Relaxed structures: P41212 SiO2(101) on P-3m1 Ba5Nb4O15(0001)

2 cells of SiO2(101) on 3 of Ba5Nb4O15(0001), with [11-1] along [1-100]; the film is strained by +2.7% and +1.2% in the plane and +0.4% along its normal. The learned potential PET-MAD placed the film on the substrate, for up to three pairs of terminations. DFT then relaxed up to 6 Å on each side of the interface, with the rest of the substrate held and the rest of the film rigid, and the same atoms of each slab alone.

The interface (30 Ba, 24 Nb, 170 O and 40 Si atoms), relaxed in r2SCAN+rVV10:
264
Lattice="0 10.0268 0 -8.6835 -5.0134 0 0 0 57.6" pbc="T T F"
Ba -8.682 -1.667 6.735
Ba -2.893 -1.667 6.735
Ba -5.788 3.347 6.735
O -7.272 -4.188 6.991
O -5.784 -1.636 6.995
O -7.212 0.81 6.994
O -4.378 0.825 6.991
O -1.423 0.81 6.994
O -8.678 3.378 6.995
O -2.889 3.378 6.995
O -4.318 5.823 6.994
O -1.483 5.839 6.991
Nb -5.789 0.001 7.809
Nb -0.001 0.001 7.809
Nb -2.895 5.015 7.809
Ba -5.79 -3.342 9.051
Ba -2.895 1.672 9.051
Ba -0.001 6.685 9.051
O -7.273 -0.859 9.305
O -4.302 -0.856 9.303
O -5.79 1.716 9.304
O -0.002 1.716 9.304
O -7.197 4.158 9.303
O -4.378 4.155 9.305
O -1.408 4.158 9.303
O -2.896 6.729 9.304
O -1.484 9.168 9.305
Nb -2.894 -1.67 10.349
Nb -5.789 3.344 10.349
Nb 0 3.344 10.349
O -7.236 -2.507 11.581
O -4.342 -2.507 11.581
Ba -5.789 0 11.581
O -2.894 0 11.581
Ba 0 0 11.581
O -7.236 2.507 11.581
O -4.342 2.507 11.581
O -1.447 2.507 11.581
O -5.789 5.013 11.581
Ba -2.894 5.013 11.581
O 0 5.013 11.581
O -1.447 7.52 11.581
Nb -5.789 -3.342 12.819
Nb -2.894 1.671 12.819
Nb 0 6.685 12.819
O -7.215 -4.165 13.843
O -5.789 -1.696 13.843
O -7.258 0.848 13.843
O -4.32 0.848 13.843
O -1.469 0.848 13.843
O -2.894 3.317 13.843
O -4.363 5.861 13.843
O -1.426 5.861 13.843
O 0 8.331 13.843
Ba -2.894 -1.671 14.037
Ba -5.789 3.342 14.037
Ba 0 3.342 14.037
Nb -5.789 0 15.314
Nb 0 0 15.314
Nb -2.894 5.013 15.314
O -7.215 -0.823 16.141
O -4.363 -0.823 16.141
O -1.426 -0.823 16.141
O -5.789 1.647 16.141
O 0 1.647 16.141
O -7.258 4.19 16.141
O -4.321 4.19 16.141
O -1.468 4.19 16.141
O -2.894 6.66 16.141
Ba -5.789 -3.342 16.619
Ba -2.894 1.671 16.619
Ba 0 6.685 16.619
Ba -2.894 -1.671 18.295
Ba -5.789 3.342 18.295
Ba 0 3.342 18.295
O -7.258 -4.19 18.773
O -5.789 -1.647 18.773
O -7.215 0.823 18.773
O -4.363 0.823 18.773
O -1.426 0.823 18.773
O -2.894 3.367 18.773
O -4.321 5.837 18.773
O -1.468 5.837 18.773
O 0 8.38 18.773
Nb -5.789 0 19.6
Nb 0 0 19.6
Nb -2.894 5.013 19.6
Ba -5.789 -3.342 20.877
Ba -2.894 1.671 20.877
Ba 0 6.685 20.877
O -7.258 -0.848 21.072
O -4.32 -0.848 21.072
O -1.469 -0.848 21.072
O -5.789 1.696 21.072
O 0 1.696 21.072
O -7.215 4.165 21.072
O -4.363 4.165 21.072
O -1.426 4.165 21.072
O -2.894 6.709 21.072
Nb -2.894 -1.671 22.095
Nb -5.789 3.342 22.095
Nb 0 3.342 22.095
O -7.236 -2.507 23.334
O -4.342 -2.507 23.334
Ba -5.789 0 23.334
O -2.894 0 23.334
Ba 0 0 23.334
O -7.236 2.507 23.334
O -4.342 2.507 23.334
O -1.447 2.507 23.334
O -5.789 5.013 23.334
Ba -2.894 5.013 23.334
O 0 5.013 23.334
O -1.447 7.52 23.334
Nb -2.897 1.674 24.56
Nb -5.793 6.68 24.58
Nb 0 6.686 24.584
O -5.813 -1.707 25.586
O -7.239 0.891 25.607
O -4.319 0.855 25.599
O -1.494 0.882 25.627
O -2.941 3.305 25.596
O -7.191 5.826 25.607
O -1.4 5.836 25.583
O -4.349 5.878 25.592
O -0.036 8.336 25.604
Ba -2.88 8.352 25.85
Ba -8.672 -1.69 25.851
Ba -5.81 3.35 25.891
Nb -5.775 0.024 27.079
Nb -8.676 4.968 27.135
Nb -2.923 5.015 27.074
O -4.388 -0.879 27.832
O -8.58 -3.4 27.915
O -7.221 -0.755 27.883
O -1.541 4.086 27.854
O -4.357 4.274 27.928
O -2.769 6.642 27.887
O -1.491 -0.68 27.98
O -5.645 1.624 27.989
O -7.351 4.054 27.984
Ba -2.856 1.694 28.168
Ba -5.773 -3.24 28.325
Ba -0.065 6.495 28.412
O -5.151 -2.332 30.585
O -0.515 5.504 30.71
O -1.696 3.204 31.82
Si -0.644 4.522 31.894
O -5.918 5.462 31.874
Si -5.055 6.895 31.894
Si -5.608 1.789 32.215
O -3.563 6.338 32.321
O -7.947 -1.232 32.38
O -2.2 0.639 32.52
O -4.114 2.345 32.467
O -8.389 4.83 32.472
Si -1.204 -0.557 32.608
O -6.62 2.967 32.677
Si -2.534 2.266 32.783
Si -6.791 4.575 32.835
O -5.885 0.4 32.952
O -1.646 8.033 32.958
O -5.61 -2.266 33.2
O -1.222 5.364 33.224
Si -6.642 -1.035 33.275
Si -2.323 6.515 33.279
O -2.25 2.537 34.351
O -6.614 5.028 34.372
O -7.136 -0.94 34.814
O -2.823 6.612 34.803
Si -2.298 2.084 35.903
Si -6.641 4.583 35.916
O -3.344 0.853 35.988
O -7.707 3.371 35.995
Si -7.213 -0.424 36.318
O -0.823 1.58 36.346
O -5.165 4.087 36.346
Si -2.871 7.096 36.318
O -3.917 -1.707 36.439
O -8.258 0.8 36.439
O -5.761 0.112 36.784
O -1.419 7.632 36.784
Si -4.178 -0.183 36.907
Si -8.52 2.324 36.907
O -2.722 3.305 36.88
O -7.064 5.812 36.88
O -7.704 -1.659 37.24
O -3.362 5.861 37.24
Si -8.234 -3.188 37.309
Si -3.892 4.332 37.309
O -3.706 0.041 38.431
O -8.048 2.548 38.431
O -8.66 -3.524 38.825
O -4.319 3.996 38.825
Si -3.785 -0.497 39.948
Si -8.127 2.009 39.948
O -4.843 -1.722 40.014
O -0.502 5.798 40.014
Si -0.019 2.01 40.35
Si -4.36 4.516 40.35
O -2.313 -0.999 40.378
O -6.654 1.507 40.378
O -1.064 3.234 40.471
O -5.406 5.74 40.471
O -7.25 -2.468 40.816
O -2.909 5.052 40.816
Si -5.667 -2.762 40.939
O -4.212 0.726 40.912
O -8.553 3.232 40.912
Si -1.326 4.758 40.939
O -0.51 0.775 41.272
Si -5.381 1.752 41.34
O -4.852 3.282 41.272
Si -1.04 9.272 41.34
O -5.195 -2.539 42.463
O -0.853 4.982 42.463
O -5.808 1.416 42.858
O -1.466 8.936 42.858
O -1.991 3.219 44.046
Si -0.933 4.443 43.98
O -6.333 5.725 44.046
Si -5.274 6.95 43.98
O -8.144 -1.072 44.41
Si -1.508 -0.57 44.382
Si -5.85 1.937 44.382
O -3.802 6.448 44.41
O -2.554 0.654 44.503
O -6.895 3.161 44.503
O -4.398 2.472 44.849
O -0.056 9.993 44.849
O -5.701 -1.854 44.944
O -1.359 5.666 44.944
Si -2.815 2.178 44.971
Si -7.157 4.685 44.971
O -6.335 0.705 45.319
O -1.993 8.225 45.319
Si -6.87 -0.824 45.361
Si -2.529 6.696 45.361
O -2.362 2.374 46.491
O -6.703 4.88 46.491
O -7.255 -1.099 46.912
O -2.913 6.421 46.912
Si -2.052 2.052 48.033
Si -6.393 4.559 48.033
O -0.512 1.678 48.176
O -4.854 4.185 48.176
O -2.979 0.66 48.356
O -7.321 3.167 48.356
Si -7.12 -0.701 48.454
Si -2.778 6.819 48.454
Si -4.083 -0.386 48.621
Si -8.425 2.121 48.621
O -3.764 -1.91 48.74
O -5.607 -0.019 48.671
O -8.106 0.596 48.74
O -1.266 7.502 48.671
O -2.55 3.226 48.961
O -6.892 5.733 48.961
Si -8.164 -3.382 49.5
O -7.443 -1.848 49.471
Si -3.822 4.138 49.5
O -3.101 5.673 49.471
O -0.177 1.182 50.792
O -4.519 3.689 50.792

The strained slab of P41212 SiO2(101) alone (80 O and 40 Si atoms), relaxed in r2SCAN+rVV10:
120
Lattice="0 10.0268 0 -8.6835 -5.0134 0 0 0 33.6" pbc="T T F"
O -4.948 -2.054 6.882
O -0.605 5.465 6.888
O -1.687 3.101 7.987
Si -0.684 4.479 8.049
O -6.023 5.607 7.988
Si -5.023 6.987 8.046
O -7.984 -1.299 8.557
O -3.636 6.228 8.553
O -4.103 2.287 8.66
O -8.442 4.797 8.658
Si -1.247 -0.652 8.779
O -2.248 0.548 8.781
Si -5.592 1.854 8.778
O -6.591 3.056 8.782
Si -2.489 2.189 8.972
Si -6.829 4.697 8.972
O -5.994 0.403 9.091
O -1.644 7.924 9.095
O -5.621 -2.277 9.437
O -1.283 5.238 9.442
Si -6.698 -1.102 9.45
Si -2.353 6.42 9.451
O -2.276 2.519 10.533
O -6.619 5.027 10.533
O -7.164 -0.914 10.985
O -2.822 6.608 10.984
Si -2.314 2.084 12.087
Si -6.656 4.591 12.087
O -3.374 0.862 12.159
O -7.715 3.368 12.159
Si -7.229 -0.421 12.492
O -0.839 1.583 12.521
O -5.181 4.089 12.521
Si -2.887 7.099 12.492
O -3.933 -1.704 12.614
O -8.274 0.803 12.614
O -5.777 0.114 12.959
O -1.435 7.634 12.959
Si -4.194 -0.18 13.082
Si -8.536 2.327 13.082
O -2.738 3.308 13.055
O -7.08 5.814 13.055
O -7.72 -1.656 13.415
O -3.378 5.864 13.415
Si -8.25 -3.186 13.483
Si -3.908 4.334 13.483
O -3.722 0.044 14.606
O -8.064 2.55 14.606
O -8.676 -3.522 15
O -4.335 3.998 15
Si -3.801 -0.495 16.123
Si -8.143 2.012 16.123
O -4.859 -1.719 16.189
O -0.518 5.801 16.189
Si -0.035 2.012 16.525
Si -4.376 4.519 16.525
O -2.329 -0.997 16.553
O -6.671 1.51 16.553
O -1.08 3.236 16.646
O -5.422 5.743 16.646
O -7.266 -2.466 16.991
O -2.925 5.055 16.991
Si -5.683 -2.76 17.114
O -4.228 0.728 17.087
O -8.57 3.235 17.087
Si -1.342 4.76 17.114
O -0.526 0.777 17.447
O -4.868 3.284 17.447
Si -5.397 1.755 17.515
Si -1.056 9.275 17.515
O -5.211 -2.536 18.638
O -0.87 4.984 18.638
O -5.824 1.419 19.032
O -1.482 8.939 19.032
O -2.007 3.221 20.221
Si -0.949 4.446 20.155
O -6.349 5.728 20.221
Si -5.291 6.952 20.155
O -8.16 -1.07 20.585
Si -1.524 -0.567 20.557
Si -5.866 1.939 20.557
O -3.818 6.45 20.585
O -2.57 0.657 20.678
O -6.911 3.163 20.678
O -0.072 -0.032 21.023
O -4.414 2.475 21.023
O -5.717 -1.852 21.119
Si -2.831 2.181 21.146
Si -7.173 4.687 21.146
O -1.375 5.668 21.119
Si -6.886 -0.821 21.536
O -6.351 0.707 21.494
Si -2.545 6.699 21.536
O -2.009 8.227 21.494
O -2.378 2.376 22.666
O -6.719 4.883 22.666
O -7.271 -1.097 23.087
O -2.929 6.424 23.087
Si -2.068 2.054 24.208
Si -6.41 4.561 24.208
O -0.528 1.681 24.351
O -4.87 4.188 24.351
O -2.995 0.662 24.531
O -7.337 3.169 24.531
Si -7.136 -0.699 24.629
Si -2.795 6.822 24.629
Si -4.099 -0.383 24.796
O -5.623 -0.016 24.846
Si -8.441 2.124 24.796
O -1.282 7.504 24.846
O -3.781 -1.908 24.915
O -8.122 0.599 24.915
O -2.566 3.229 25.136
O -6.908 5.736 25.136
O -7.459 -1.845 25.646
O -3.117 5.675 25.646
Si -8.18 -3.379 25.675
Si -3.838 4.141 25.675
O -0.193 1.185 26.967
O -4.535 3.692 26.967
